Relaxed surfaces of AlMgCoO4 (Imma)

Miller indices refer to the conventional cell with roughly a = 5.7 Å, b = 5.7 Å, c = 8.1 Å. A slab's termination, or an adsorbate's site, needn't be the most stable one. Unless it was free, the lattice is the bulk crystal's, which may come from another functional.

A (001) slab (8 Al, 8 Co, 8 Mg and 32 O atoms), relaxed in r2SCAN with the first 26 atoms held:
56
Lattice="8.0898 0 0 0.1019 8.0891 0 0 0 22.3846" pbc="T T F"
O 3.967 2.127 8.664
O 2.177 3.94 8.664
O 8.063 6.171 8.664
O 6.272 7.985 8.664
Co 0 0 8.783
Co 2.048 2.022 8.783
Co 4.096 4.045 8.783
Co 6.144 6.067 8.783
O 1.919 0.104 8.902
O 0.129 1.918 8.902
O 6.015 4.149 8.902
O 4.224 5.962 8.902
Mg 5.069 1.011 9.827
Mg 1.075 5.056 9.827
O 0.122 0.121 10.708
O 1.926 1.902 10.708
O 4.218 4.165 10.708
O 6.022 5.946 10.708
Al 2.022 0 10.799
Al 0.025 2.022 10.799
Al 6.118 4.045 10.799
Al 4.121 6.067 10.799
O 6.215 2.143 10.89
O 8.019 3.924 10.89
O 2.221 6.187 10.89
O 4.025 7.969 10.89
O 4.119 0.068 6.589
O 5.895 1.827 6.621
O 0.25 4.241 6.62
O 2.026 5.997 6.59
O 2.231 2.087 6.782
O 3.915 3.98 6.786
O 6.208 6.243 6.801
O 8.122 7.908 6.79
Mg 2.023 0.003 6.858
Al 6.045 0.046 6.868
Al 4.115 2.004 6.867
Al 2.029 4.06 6.867
Al 0.101 6.021 6.868
Mg 4.117 6.065 6.859
Mg 7.118 3.033 7.551
Mg 7.282 7.191 11.798
Mg 3.05 3.012 11.943
Co 6.072 1.936 12.732
O 7.967 2.12 12.663
O 6.183 3.907 12.713
Co 8.131 3.989 12.732
Co 2.013 6.048 12.731
O 3.986 6.133 12.713
O 2.22 7.939 12.663
Co 4.091 8.079 12.731
O 4.235 1.798 12.898
O 1.851 4.212 12.898
O 5.978 8.032 12.949
O 8.103 5.876 12.951
Mg 5.843 5.768 13.287

A (001) slab (8 Al, 8 Co, 8 Mg and 32 O atoms), relaxed in r2SCAN with the first 15 atoms held:
56
Lattice="8.0898 0 0 0.1019 8.0891 0 0 0 22.3846" pbc="T T F"
Mg 5.843 5.768 6.594
O 8.103 5.876 6.929
O 5.978 8.032 6.931
O 4.235 1.798 6.983
O 1.851 4.212 6.982
Co 6.072 1.936 7.149
Co 8.131 3.989 7.149
Co 2.013 6.048 7.149
Co 4.091 8.079 7.15
O 7.967 2.12 7.217
O 6.183 3.907 7.167
O 3.986 6.133 7.167
O 2.22 7.939 7.217
Mg 3.05 3.012 7.937
Mg 7.282 7.191 8.083
O 6.207 2.113 8.991
O 7.973 3.912 8.993
O 2.199 6.187 8.992
O 4.003 7.915 8.995
Al 2.017 0.029 9.067
Al 0.051 2.021 9.057
Al 6.082 4.008 9.067
O 4.197 4.134 9.147
O 6.016 5.931 9.052
Al 4.089 6.026 9.08
O 0.149 0.158 9.211
O 1.942 1.927 9.169
Mg 5.026 0.989 10.006
Mg 1.072 5.031 10.006
O 1.898 0.141 11.008
O 0.112 1.951 10.992
Co 4.105 4.029 11.05
O 6.032 4.125 10.961
O 4.255 5.925 10.969
Co 6.153 6.053 11.015
Co 0.003 0.026 11.074
Co 2.037 2.033 11.064
O 3.952 2.126 11.132
O 2.191 3.938 11.131
O 8.064 6.189 11.104
O 6.276 7.971 11.104
Mg 7.11 3.037 12.308
Al 6.041 0.035 12.921
Al 4.111 1.999 12.942
Al 2.034 4.065 12.943
Al 0.101 6.024 12.919
Mg 2.016 0.008 13.014
O 3.919 3.973 13.035
Mg 4.121 6.06 12.979
O 6.212 6.233 12.982
O 2.234 2.098 13.057
O 8.105 7.897 13.053
O 4.118 0.059 13.225
O 5.885 1.811 13.188
O 0.256 4.252 13.189
O 2.03 5.999 13.22

A (001) slab with CO added as an adsorbate (8 Al, 1 C, 8 Co, 8 Mg and 33 O atoms), relaxed in r2SCAN with the first 15 atoms held:
58
Lattice="8.0898 0 0 0.1019 8.0891 0 0 0 22.3846" pbc="T T F"
O 4.119 0.068 6.594
O 5.895 1.827 6.625
O 0.25 4.241 6.624
O 2.026 5.997 6.594
O 2.231 2.087 6.786
O 3.915 3.98 6.79
O 6.208 6.243 6.805
O 8.122 7.908 6.794
Mg 2.023 0.003 6.862
Al 6.045 0.046 6.872
Al 4.115 2.004 6.871
Al 2.029 4.06 6.871
Al 0.101 6.021 6.872
Mg 4.117 6.065 6.863
Mg 7.118 3.033 7.555
O 3.965 2.12 8.695
O 2.179 3.945 8.695
O 8.055 6.186 8.694
O 6.28 7.97 8.694
Co 8.082 0.011 8.793
O 1.9 0.138 8.841
O 0.116 1.945 8.85
Co 2.047 2.04 8.771
Co 4.096 4.026 8.77
O 6.027 4.119 8.845
O 4.241 5.927 8.838
Co 6.15 6.055 8.787
Mg 5.085 0.981 9.83
Mg 1.062 5.088 9.829
Al 2.036 0.04 10.718
O 0.161 0.167 10.715
O 1.96 1.945 10.672
Al 0.065 2.039 10.736
Al 6.082 4.025 10.73
O 4.187 4.122 10.671
O 5.985 5.899 10.696
Al 4.107 6.028 10.714
O 6.23 2.15 10.842
O 8.005 3.918 10.835
O 2.236 6.208 10.834
O 4.012 7.948 10.829
Mg 3.075 3.035 11.901
O 7.997 2.113 12.638
O 6.243 3.977 12.636
O 4.057 6.189 12.626
O 2.215 7.97 12.628
Co 4.062 0.019 12.663
Co 6.072 2.015 12.678
Co 0.074 4.062 12.67
Co 2.095 6.048 12.669
Mg 6.165 6.087 12.667
Mg 8.181 8.08 12.733
O 5.992 0.071 12.885
O 4.257 1.834 12.854
O 1.892 4.237 12.852
O 0.15 5.993 12.884
C 0.63 0.507 14.963
O 1.173 0.934 15.85

A (001) slab with CO added as an adsorbate (8 Al, 1 C, 8 Co, 8 Mg and 33 O atoms), relaxed in r2SCAN with the first 15 atoms held:
58
Lattice="8.0898 0 0 0.1019 8.0891 0 0 0 22.3846" pbc="T T F"
Mg 5.843 5.768 6.594
O 8.103 5.876 6.929
O 5.978 8.032 6.931
O 4.235 1.798 6.983
O 1.851 4.212 6.982
Co 6.072 1.936 7.149
Co 8.131 3.989 7.149
Co 2.013 6.048 7.149
Co 4.091 8.079 7.15
O 7.967 2.12 7.217
O 6.183 3.907 7.167
O 3.986 6.133 7.167
O 2.22 7.939 7.217
Mg 3.05 3.012 7.937
Mg 7.282 7.191 8.083
O 6.208 2.116 8.991
O 7.975 3.914 8.995
O 6.013 5.931 9.049
O 2.196 6.184 8.993
O 4.001 7.913 8.995
Al 2.016 0.029 9.067
Al 0.052 2.025 9.057
Al 6.08 4.01 9.065
O 4.192 4.133 9.148
Al 4.086 6.024 9.078
O 0.149 0.161 9.209
O 1.942 1.933 9.176
Mg 5.025 0.989 9.999
Mg 1.088 5.016 10.021
O 1.898 0.139 11.003
O 0.113 1.95 10.994
O 6.031 4.127 10.954
O 4.254 5.925 10.968
Co 6.153 6.053 11.008
Co 0.004 0.027 11.069
Co 2.037 2.033 11.073
O 3.955 2.123 11.131
Co 4.102 4.028 11.057
O 8.065 6.189 11.094
O 6.276 7.972 11.098
O 2.189 3.936 11.183
Mg 7.102 3.039 12.293
Al 6.046 0.031 12.914
Al 4.121 1.991 12.935
Al 0.102 6.026 12.904
Al 2.048 4.048 13.029
O 3.943 3.965 13.03
Mg 4.126 6.057 12.967
O 6.215 6.233 12.979
O 8.106 7.897 13.05
Mg 2.124 8.088 13.004
O 2.245 2.071 13.063
O 4.128 0.052 13.224
O 5.893 1.807 13.19
O 0.237 4.255 13.184
O 2.027 6.012 13.235
C 1.869 3.932 15.272
O 1.517 3.913 16.34

A (001) slab with CO added as an adsorbate (8 Al, 1 C, 8 Co, 8 Mg and 33 O atoms), relaxed in r2SCAN with the first 15 atoms held:
58
Lattice="8.0898 0 0 0.1019 8.0891 0 0 0 22.3846" pbc="T T F"
O 4.119 0.068 6.594
O 5.895 1.827 6.625
O 0.25 4.241 6.624
O 2.026 5.997 6.594
O 2.231 2.087 6.786
O 3.915 3.98 6.79
O 6.208 6.243 6.805
O 8.122 7.908 6.794
Mg 2.023 0.003 6.862
Al 6.045 0.046 6.872
Al 4.115 2.004 6.871
Al 2.029 4.06 6.871
Al 0.101 6.021 6.872
Mg 4.117 6.065 6.863
Mg 7.118 3.033 7.555
Co 0.004 0.03 8.746
O 3.959 2.127 8.687
O 2.188 3.942 8.689
O 8.06 6.186 8.702
O 6.277 7.973 8.7
O 1.904 0.146 8.83
O 0.12 1.957 8.842
Co 2.042 2.04 8.77
Co 4.104 4.027 8.776
Co 6.156 6.056 8.804
O 6.032 4.127 8.872
O 4.255 5.924 8.856
Mg 5.021 0.975 9.811
Mg 1.038 5.007 9.827
O 0.159 0.186 10.598
Al 2.015 0.035 10.748
O 1.95 1.937 10.669
O 4.198 4.125 10.681
Al 4.063 6.011 10.73
Al 0.058 2.047 10.782
O 6.201 2.095 10.835
Al 6.094 3.991 10.764
O 6.013 5.93 10.799
O 2.173 6.186 10.811
O 3.992 7.898 10.818
O 7.966 3.907 10.882
Mg 7.342 7.245 11.741
Mg 3.053 3.008 11.922
O 7.935 2.047 12.634
Co 1.97 6.035 12.649
O 3.925 6.104 12.645
O 2.187 7.929 12.596
Co 6.035 1.882 12.672
O 6.128 3.848 12.685
Co 4.061 8.036 12.659
O 4.207 1.752 12.833
Co 8.074 3.942 12.836
O 1.852 4.209 12.839
O 8.095 5.881 12.886
O 5.956 8.007 12.863
Mg 5.824 5.772 13.075
C 0.133 3.754 14.572
O 0.299 3.591 15.683

A (001) slab with CO added as an adsorbate (8 Al, 1 C, 8 Co, 8 Mg and 33 O atoms), relaxed in r2SCAN with the first 15 atoms held:
58
Lattice="8.0898 0 0 0.1019 8.0891 0 0 0 22.3846" pbc="T T F"
O 4.119 0.068 6.594
O 5.895 1.827 6.625
O 0.25 4.241 6.624
O 2.026 5.997 6.594
O 2.231 2.087 6.786
O 3.915 3.98 6.79
O 6.208 6.243 6.805
O 8.122 7.908 6.794
Mg 2.023 0.003 6.862
Al 6.045 0.046 6.872
Al 4.115 2.004 6.871
Al 2.029 4.06 6.871
Al 0.101 6.021 6.872
Mg 4.117 6.065 6.863
Mg 7.118 3.033 7.555
O 3.96 2.128 8.687
O 2.187 3.941 8.687
O 8.06 6.186 8.701
O 6.278 7.974 8.701
Co 0.006 0.027 8.75
O 1.906 0.143 8.836
O 0.122 1.953 8.844
Co 2.044 2.037 8.771
Co 4.1 4.029 8.776
Co 6.153 6.056 8.799
O 6.027 4.127 8.868
O 4.252 5.926 8.857
Mg 5.028 0.984 9.814
Mg 1.065 5.032 9.814
O 0.162 0.174 10.608
O 1.951 1.939 10.67
O 4.188 4.127 10.683
Al 4.077 6.019 10.742
Al 2.023 0.037 10.762
Al 0.059 2.029 10.779
O 6.211 2.105 10.835
O 7.964 3.914 10.832
Al 6.072 3.999 10.761
O 6.013 5.93 10.775
O 2.188 6.191 10.829
O 4.003 7.906 10.822
Mg 7.306 7.214 11.715
Mg 3.046 3.009 11.939
O 7.969 2.121 12.624
O 2.216 7.945 12.613
Co 6.072 1.921 12.678
O 6.168 3.876 12.667
Co 8.114 3.997 12.675
Co 2 6.051 12.672
O 3.951 6.118 12.655
Co 4.093 8.061 12.664
O 4.233 1.777 12.843
O 1.833 4.215 12.847
O 8.135 5.893 12.867
O 5.989 8.055 12.86
Mg 5.804 5.739 13.2
C 6.647 6.45 15.198
O 7.224 6.942 16.027

A (001) slab with CO added as an adsorbate (8 Al, 1 C, 8 Co, 8 Mg and 33 O atoms), relaxed in r2SCAN with the first 15 atoms held:
58
Lattice="8.0898 0 0 0.1019 8.0891 0 0 0 22.3846" pbc="T T F"
O 4.119 0.068 6.594
O 5.895 1.827 6.625
O 0.25 4.241 6.624
O 2.026 5.997 6.594
O 2.231 2.087 6.786
O 3.915 3.98 6.79
O 6.208 6.243 6.805
O 8.122 7.908 6.794
Mg 2.023 0.003 6.862
Al 6.045 0.046 6.872
Al 4.115 2.004 6.871
Al 2.029 4.06 6.871
Al 0.101 6.021 6.872
Mg 4.117 6.065 6.863
Mg 7.118 3.033 7.555
Co 0.006 0.031 8.746
O 3.96 2.128 8.688
O 2.188 3.942 8.687
O 8.061 6.187 8.702
O 6.278 7.974 8.703
O 1.906 0.146 8.83
O 0.121 1.956 8.84
Co 2.043 2.04 8.77
Co 4.102 4.027 8.776
Co 6.154 6.054 8.803
O 6.028 4.125 8.872
O 4.254 5.923 8.856
Mg 5.043 1.001 9.825
Mg 1.064 5.03 9.813
O 0.17 0.183 10.599
Al 2.029 0.046 10.749
O 1.948 1.945 10.666
O 4.188 4.124 10.685
Al 4.073 6.015 10.735
Al 0.041 2.032 10.779
O 7.959 3.915 10.83
Al 6.066 3.967 10.768
O 6.011 5.921 10.792
O 2.185 6.195 10.824
O 4.009 7.903 10.807
O 6.209 2.093 10.878
Mg 7.322 7.229 11.693
Mg 3.046 3.007 11.936
O 8.023 2.136 12.635
O 3.949 6.121 12.65
O 2.22 7.956 12.597
Co 4.097 8.059 12.645
O 6.186 3.894 12.691
Co 8.133 4.017 12.668
Co 2.002 6.067 12.667
O 4.221 1.767 12.839
Co 6.115 1.939 12.829
O 1.844 4.233 12.834
O 8.118 5.903 12.856
O 5.981 7.986 12.88
Mg 5.846 5.798 13.113
C 6.166 1.863 14.581
O 6.183 1.795 15.714

A (001) slab with CO added as an adsorbate (8 Al, 1 C, 8 Co, 8 Mg and 33 O atoms), relaxed in r2SCAN with the first 15 atoms held:
58
Lattice="8.0898 0 0 0.1019 8.0891 0 0 0 22.3846" pbc="T T F"
O 4.119 0.068 6.594
O 5.895 1.827 6.625
O 0.25 4.241 6.624
O 2.026 5.997 6.594
O 2.231 2.087 6.786
O 3.915 3.98 6.79
O 6.208 6.243 6.805
O 8.122 7.908 6.794
Mg 2.023 0.003 6.862
Al 6.045 0.046 6.872
Al 4.115 2.004 6.871
Al 2.029 4.06 6.871
Al 0.101 6.021 6.872
Mg 4.117 6.065 6.863
Mg 7.118 3.033 7.555
Co 0.009 0.027 8.746
O 3.961 2.129 8.686
O 2.186 3.94 8.687
O 8.059 6.186 8.703
O 6.28 7.974 8.702
O 1.909 0.141 8.832
O 0.125 1.953 8.837
Co 2.047 2.036 8.769
Co 4.098 4.03 8.775
Co 6.15 6.057 8.803
O 6.024 4.129 8.866
O 4.249 5.926 8.86
Mg 5.025 0.983 9.812
Mg 1.081 5.045 9.823
O 0.172 0.182 10.599
O 1.958 1.934 10.666
O 4.186 4.126 10.684
Al 4.044 6.013 10.748
Al 2.026 0.017 10.762
Al 0.068 2.034 10.766
O 6.214 2.103 10.83
O 7.959 3.917 10.816
Al 6.068 3.995 10.753
O 6.005 5.928 10.791
O 4.005 7.901 10.82
O 2.173 6.188 10.872
Mg 7.322 7.229 11.692
Mg 3.045 3.008 11.935
O 7.98 2.124 12.609
O 2.233 7.998 12.622
Co 6.087 1.924 12.674
O 6.17 3.874 12.662
Co 8.113 4.001 12.654
O 3.971 6.135 12.679
Co 4.114 8.08 12.657
O 4.252 1.787 12.832
O 1.823 4.202 12.84
Co 2.018 6.094 12.823
O 8.066 5.886 12.883
O 5.999 8.04 12.852
Mg 5.867 5.778 13.113
C 1.952 6.145 14.576
O 1.885 6.165 15.709

A (001) slab (8 Al, 8 Co, 8 Mg and 32 O atoms), relaxed in r2SCAN with the first 15 atoms held:
56
Lattice="8.0898 0 0 0.1019 8.0891 0 0 0 22.3846" pbc="T T F"
O 4.119 0.068 6.594
O 5.895 1.827 6.625
O 0.25 4.241 6.624
O 2.026 5.997 6.594
O 2.231 2.087 6.786
O 3.915 3.98 6.79
O 6.208 6.243 6.805
O 8.122 7.908 6.794
Mg 2.023 0.003 6.862
Al 6.045 0.046 6.872
Al 4.115 2.004 6.871
Al 2.029 4.06 6.871
Al 0.101 6.021 6.872
Mg 4.117 6.065 6.863
Mg 7.118 3.033 7.555
Co 0.007 0.029 8.746
O 3.96 2.128 8.687
O 2.187 3.941 8.688
O 8.06 6.186 8.701
O 6.279 7.974 8.701
O 1.907 0.144 8.833
O 0.123 1.954 8.841
Co 2.045 2.038 8.771
Co 4.1 4.029 8.776
Co 6.154 6.057 8.804
O 6.027 4.128 8.87
O 4.252 5.926 8.859
Mg 5.024 0.98 9.816
Mg 1.06 5.028 9.816
O 0.167 0.179 10.598
O 1.953 1.94 10.669
O 4.187 4.126 10.682
Al 4.069 6.016 10.741
Al 2.024 0.038 10.759
Al 0.06 2.03 10.778
O 6.208 2.098 10.836
O 7.958 3.909 10.832
Al 6.069 3.991 10.76
O 6.013 5.93 10.791
O 2.18 6.189 10.829
O 4 7.902 10.822
Mg 7.339 7.247 11.738
Mg 3.045 3.009 11.947
O 7.965 2.108 12.621
O 2.204 7.941 12.608
Co 6.067 1.909 12.681
O 6.16 3.868 12.669
Co 8.103 3.988 12.675
Co 1.988 6.047 12.673
O 3.944 6.111 12.657
Co 4.084 8.05 12.665
O 4.231 1.766 12.838
O 1.822 4.214 12.839
O 8.098 5.879 12.871
O 5.976 8.02 12.869
Mg 5.845 5.777 13.098

A (001) slab with H2O added as an adsorbate (8 Al, 8 Co, 2 H, 8 Mg and 33 O atoms), relaxed in r2SCAN with the first 15 atoms held:
59
Lattice="8.0898 0 0 0.1019 8.0891 0 0 0 22.3846" pbc="T T F"
Mg 5.843 5.768 6.594
O 8.103 5.876 6.929
O 5.978 8.032 6.931
O 4.235 1.798 6.983
O 1.851 4.212 6.982
Co 6.072 1.936 7.149
Co 8.131 3.989 7.149
Co 2.013 6.048 7.149
Co 4.091 8.079 7.15
O 7.967 2.12 7.217
O 6.183 3.907 7.167
O 3.986 6.133 7.167
O 2.22 7.939 7.217
Mg 3.05 3.012 7.937
Mg 7.282 7.191 8.083
O 6.208 2.117 8.991
O 7.976 3.916 8.996
O 6.01 5.931 9.048
O 2.195 6.183 8.994
O 4.001 7.913 8.995
Al 2.016 0.03 9.066
Al 0.053 2.027 9.057
Al 6.078 4.01 9.064
Al 4.084 6.023 9.08
O 0.149 0.165 9.206
O 1.942 1.937 9.179
O 4.188 4.133 9.15
Mg 5.026 0.988 9.996
Mg 1.097 5.008 10.027
O 1.9 0.136 10.996
O 0.115 1.95 10.996
O 6.029 4.126 10.951
O 4.253 5.924 10.971
Co 6.152 6.052 11.005
Co 0.006 0.027 11.066
Co 2.039 2.029 11.079
O 3.956 2.12 11.13
Co 4.1 4.026 11.061
O 8.065 6.187 11.086
O 6.279 7.972 11.095
O 2.185 3.93 11.208
Mg 7.101 3.046 12.285
Al 6.053 0.028 12.911
Al 4.131 1.986 12.93
Al 0.106 6.029 12.893
O 3.955 3.957 13.03
Mg 4.136 6.046 12.976
O 6.22 6.231 12.975
O 8.112 7.897 13.046
Mg 2.141 8.066 12.985
O 2.257 2.047 13.075
Al 2.061 4.061 13.068
O 4.141 0.045 13.224
O 5.904 1.806 13.191
O 0.221 4.263 13.204
O 2.028 6.008 13.216
O 1.923 3.804 15.123
H 0.963 3.961 15.068
H 1.999 2.842 15.188

A (001) slab with H2O added as an adsorbate (8 Al, 8 Co, 2 H, 8 Mg and 33 O atoms), relaxed in r2SCAN with the first 15 atoms held:
59
Lattice="8.0898 0 0 0.1019 8.0891 0 0 0 22.3846" pbc="T T F"
O 4.119 0.068 6.594
O 5.895 1.827 6.625
O 0.25 4.241 6.624
O 2.026 5.997 6.594
O 2.231 2.087 6.786
O 3.915 3.98 6.79
O 6.208 6.243 6.805
O 8.122 7.908 6.794
Mg 2.023 0.003 6.862
Al 6.045 0.046 6.872
Al 4.115 2.004 6.871
Al 2.029 4.06 6.871
Al 0.101 6.021 6.872
Mg 4.117 6.065 6.863
Mg 7.118 3.033 7.555
O 3.964 2.121 8.694
O 2.179 3.946 8.695
O 8.055 6.186 8.693
O 6.281 7.97 8.693
Co 8.082 0.011 8.797
O 1.898 0.139 8.843
Co 2.047 2.04 8.772
Co 4.096 4.026 8.768
O 6.026 4.119 8.842
O 4.241 5.927 8.836
Co 6.15 6.055 8.786
O 0.116 1.943 8.852
Mg 5.085 0.981 9.826
Mg 1.063 5.091 9.828
Al 2.032 0.041 10.725
O 0.161 0.168 10.727
O 1.96 1.946 10.674
Al 0.063 2.036 10.74
Al 6.083 4.027 10.726
O 4.189 4.124 10.667
O 5.986 5.901 10.693
Al 4.109 6.029 10.71
O 6.227 2.151 10.84
O 8.005 3.918 10.829
O 2.238 6.209 10.835
O 4.011 7.948 10.823
Mg 3.079 3.039 11.89
O 7.992 2.128 12.641
O 6.241 3.983 12.631
O 4.064 6.187 12.621
O 2.232 7.97 12.637
Co 4.074 0.016 12.655
Co 6.068 2.022 12.675
Co 0.071 4.074 12.661
Co 2.102 6.044 12.669
Mg 6.17 6.09 12.664
O 4.254 1.835 12.849
O 1.893 4.235 12.847
Mg 8.171 8.077 12.779
O 5.99 0.077 12.875
O 0.157 5.991 12.87
H 1.465 0.348 14.581
O 0.525 0.415 14.819
H 0.367 1.368 14.819

A (001) slab with H2O added as an adsorbate (8 Al, 8 Co, 2 H, 8 Mg and 33 O atoms), relaxed in r2SCAN with the first 15 atoms held:
59
Lattice="8.0898 0 0 0.1019 8.0891 0 0 0 22.3846" pbc="T T F"
Mg 5.843 5.768 6.594
O 8.103 5.876 6.929
O 5.978 8.032 6.931
O 4.235 1.798 6.983
O 1.851 4.212 6.982
Co 6.072 1.936 7.149
Co 8.131 3.989 7.149
Co 2.013 6.048 7.149
Co 4.091 8.079 7.15
O 7.967 2.12 7.217
O 6.183 3.907 7.167
O 3.986 6.133 7.167
O 2.22 7.939 7.217
Mg 3.05 3.012 7.937
Mg 7.282 7.191 8.083
O 6.209 2.113 8.99
O 7.974 3.911 8.993
O 6.016 5.93 9.043
O 2.199 6.189 8.992
O 4.002 7.913 8.995
Al 2.019 0.025 9.078
Al 0.053 2.02 9.058
Al 6.083 4.009 9.062
O 4.199 4.133 9.139
Al 4.089 6.025 9.074
O 0.152 0.153 9.223
O 1.943 1.92 9.174
Mg 5.022 0.992 9.998
Mg 1.069 5.038 10.003
O 1.893 0.144 11.044
O 0.111 1.953 10.995
Co 4.104 4.032 11.04
O 6.03 4.127 10.952
O 4.253 5.926 10.957
Co 6.149 6.054 11.005
Co 0.001 0.031 11.084
Co 2.035 2.033 11.068
O 3.952 2.128 11.126
O 2.19 3.94 11.117
O 8.059 6.192 11.104
O 6.27 7.973 11.092
Mg 7.101 3.044 12.295
Al 6.013 0.03 12.904
Al 4.116 2.012 12.931
Al 2.035 4.079 12.925
Al 0.092 6.015 12.911
O 3.926 3.983 13.022
Mg 4.109 6.062 12.961
O 6.196 6.222 12.968
Mg 2.032 0.009 13.119
O 2.24 2.129 13.06
O 8.059 7.892 13.071
O 4.127 0.065 13.213
O 5.889 1.814 13.188
O 0.251 4.244 13.189
O 2.02 5.986 13.196
H 0.528 0.4 14.827
O 1.433 0.375 15.186
H 1.646 1.302 15.342

A (001) slab with H2O added as an adsorbate (8 Al, 8 Co, 2 H, 8 Mg and 33 O atoms), relaxed in r2SCAN with the first 15 atoms held:
59
Lattice="8.0898 0 0 0.1019 8.0891 0 0 0 22.3846" pbc="T T F"
O 4.119 0.068 6.594
O 5.895 1.827 6.625
O 0.25 4.241 6.624
O 2.026 5.997 6.594
O 2.231 2.087 6.786
O 3.915 3.98 6.79
O 6.208 6.243 6.805
O 8.122 7.908 6.794
Mg 2.023 0.003 6.862
Al 6.045 0.046 6.872
Al 4.115 2.004 6.871
Al 2.029 4.06 6.871
Al 0.101 6.021 6.872
Mg 4.117 6.065 6.863
Mg 7.118 3.033 7.555
O 3.957 2.13 8.687
O 2.186 3.941 8.689
O 8.061 6.184 8.7
O 6.278 7.974 8.7
Co 0.004 0.024 8.756
O 1.904 0.142 8.839
O 0.119 1.948 8.849
Co 2.041 2.036 8.772
Co 4.1 4.031 8.776
Co 6.152 6.056 8.795
O 6.027 4.127 8.864
O 4.252 5.927 8.857
Mg 5.033 0.99 9.807
Mg 1.07 5.039 9.819
O 0.152 0.161 10.622
O 1.949 1.932 10.67
O 4.195 4.129 10.685
Al 4.092 6.024 10.747
Al 2.022 0.033 10.761
Al 0.057 2.022 10.783
O 6.209 2.11 10.838
O 7.968 3.911 10.827
Al 6.079 4.01 10.755
O 6.016 5.933 10.754
O 2.203 6.196 10.828
O 4.018 7.914 10.828
Mg 7.276 7.19 11.729
Mg 3.047 3.006 11.927
O 7.971 2.129 12.628
O 2.233 7.951 12.613
Co 6.078 1.948 12.683
O 6.177 3.878 12.662
Co 8.128 4.008 12.667
Co 2.008 6.056 12.668
O 3.969 6.127 12.657
Co 4.099 8.076 12.671
O 1.847 4.22 12.834
O 8.16 5.889 12.847
O 5.92 0.031 12.905
O 4.232 1.793 12.865
Mg 5.747 5.629 13.348
H 6.129 7.529 14.407
O 6.023 6.722 15.027
H 5.346 6.943 15.672

A (001) slab with H2O added as an adsorbate (8 Al, 8 Co, 2 H, 8 Mg and 33 O atoms), relaxed in r2SCAN with the first 15 atoms held:
59
Lattice="8.0898 0 0 0.1019 8.0891 0 0 0 22.3846" pbc="T T F"
O 4.119 0.068 6.594
O 5.895 1.827 6.625
O 0.25 4.241 6.624
O 2.026 5.997 6.594
O 2.231 2.087 6.786
O 3.915 3.98 6.79
O 6.208 6.243 6.805
O 8.122 7.908 6.794
Mg 2.023 0.003 6.862
Al 6.045 0.046 6.872
Al 4.115 2.004 6.871
Al 2.029 4.06 6.871
Al 0.101 6.021 6.872
Mg 4.117 6.065 6.863
Mg 7.118 3.033 7.555
O 3.964 2.12 8.695
O 2.18 3.945 8.695
O 8.056 6.186 8.694
O 6.279 7.97 8.693
Co 8.081 0.013 8.789
O 1.899 0.139 8.837
O 0.115 1.948 8.85
Co 2.046 2.041 8.771
Co 4.099 4.025 8.77
O 6.03 4.119 8.849
O 4.243 5.927 8.838
Co 6.152 6.055 8.789
Mg 5.081 0.978 9.829
Mg 1.047 5.071 9.835
Al 2.032 0.038 10.712
O 0.155 0.169 10.7
O 1.957 1.942 10.673
Al 0.062 2.055 10.74
Al 6.097 4.024 10.737
O 4.191 4.123 10.669
O 5.985 5.901 10.702
Al 4.102 6.023 10.708
O 6.223 2.145 10.845
O 2.226 6.204 10.828
O 4.006 7.946 10.831
O 8.011 3.921 10.872
Mg 3.076 3.037 11.889
O 7.975 2.071 12.649
O 6.214 3.96 12.647
O 4.039 6.184 12.622
O 2.187 7.96 12.625
Co 4.041 0.014 12.666
Co 6.053 2.001 12.68
Co 2.086 6.041 12.662
Mg 6.143 6.076 12.669
Mg 8.165 8.074 12.673
Co 8.131 4.016 12.766
O 5.983 0.056 12.894
O 4.235 1.826 12.859
O 1.914 4.225 12.879
O 0.137 6.015 12.967
H 1.087 3.801 14.742
O 0.138 4.026 14.742
H 0.15 5.001 14.78

A (001) slab (8 Al, 8 Co, 8 Mg and 32 O atoms), relaxed in r2SCAN with the first 15 atoms held:
56
Lattice="8.0898 0 0 0.1019 8.0891 0 0 0 22.3846" pbc="T T F"
O 4.119 0.068 6.594
O 5.895 1.827 6.625
O 0.25 4.241 6.624
O 2.026 5.997 6.594
O 2.231 2.087 6.786
O 3.915 3.98 6.79
O 6.208 6.243 6.805
O 8.122 7.908 6.794
Mg 2.023 0.003 6.862
Al 6.045 0.046 6.872
Al 4.115 2.004 6.871
Al 2.029 4.06 6.871
Al 0.101 6.021 6.872
Mg 4.117 6.065 6.863
Mg 7.118 3.033 7.555
O 3.965 2.12 8.695
O 2.179 3.945 8.695
O 8.056 6.186 8.694
O 6.281 7.97 8.694
Co 8.083 0.012 8.787
O 1.902 0.138 8.838
O 0.117 1.947 8.846
Co 2.048 2.04 8.77
Co 4.097 4.026 8.771
O 6.028 4.119 8.848
O 4.242 5.927 8.84
Co 6.15 6.055 8.789
Mg 5.083 0.98 9.83
Mg 1.061 5.086 9.829
Al 2.039 0.039 10.716
O 0.16 0.167 10.698
O 1.959 1.944 10.672
Al 0.064 2.043 10.733
Al 6.081 4.024 10.734
O 4.185 4.121 10.672
O 5.984 5.898 10.702
Al 4.105 6.026 10.716
O 6.228 2.148 10.84
O 8.006 3.918 10.84
O 2.234 6.206 10.834
O 4.011 7.948 10.834
Mg 3.071 3.034 11.905
O 7.992 2.095 12.639
O 6.241 3.969 12.64
O 4.049 6.187 12.629
O 2.195 7.966 12.628
Co 4.052 0.017 12.669
Co 6.07 2.009 12.676
Co 0.071 4.055 12.677
Co 2.09 6.046 12.669
Mg 6.157 6.08 12.678
Mg 8.178 8.074 12.677
O 5.998 0.066 12.889
O 4.254 1.83 12.854
O 1.888 4.233 12.854
O 0.143 6 12.892
